Relaxed surfaces of ScGe2 (Cmcm)

Miller indices refer to the conventional cell with roughly a = 3.9 Å, b = 15.1 Å, c = 3.8 Å. A slab's termination, or an adsorbate's site, needn't be the most stable one. Unless it was free, the lattice is the bulk crystal's, which may come from another functional.

A (111) slab (20 Ge and 10 Sc atoms), relaxed in r2SCAN with the first 10 atoms held:
30
Lattice="5.4084 0 0 -1.3788 7.6695 0 0 0 27.3982" pbc="T T F"
Sc 2.148 4.828 11.838
Ge -0.556 5.532 11.964
Ge 0.823 2.378 12.773
Ge 3.527 2.432 12.782
Ge 3.527 6.947 13.591
Sc 0.823 7.652 13.717
Sc -0.502 4.351 14.499
Ge 2.202 5.056 14.625
Ge 3.581 1.902 15.434
Ge 0.877 1.955 15.444
Ge 1.077 3.532 7.657
Ge 4.4 2.181 7.88
Ge 3.522 7.425 7.903
Sc 1.989 0.924 8.467
Sc -0.657 5.214 9.21
Ge 1.984 6.075 9.175
Ge 0.811 2.885 10.147
Ge 3.436 2.872 10.23
Ge 0.762 7.449 10.939
Sc 4.845 0.456 10.963
Ge 0.884 6.494 16.208
Sc 3.585 7.175 16.399
Sc 2.3 3.887 17.127
Ge -0.443 4.602 17.23
Ge 0.931 1.45 18.073
Ge 3.618 1.485 18.173
Sc 1.016 6.64 18.886
Ge 3.671 5.922 19.033
Sc -0.402 3.483 19.653
Ge 2.289 4.141 20.057
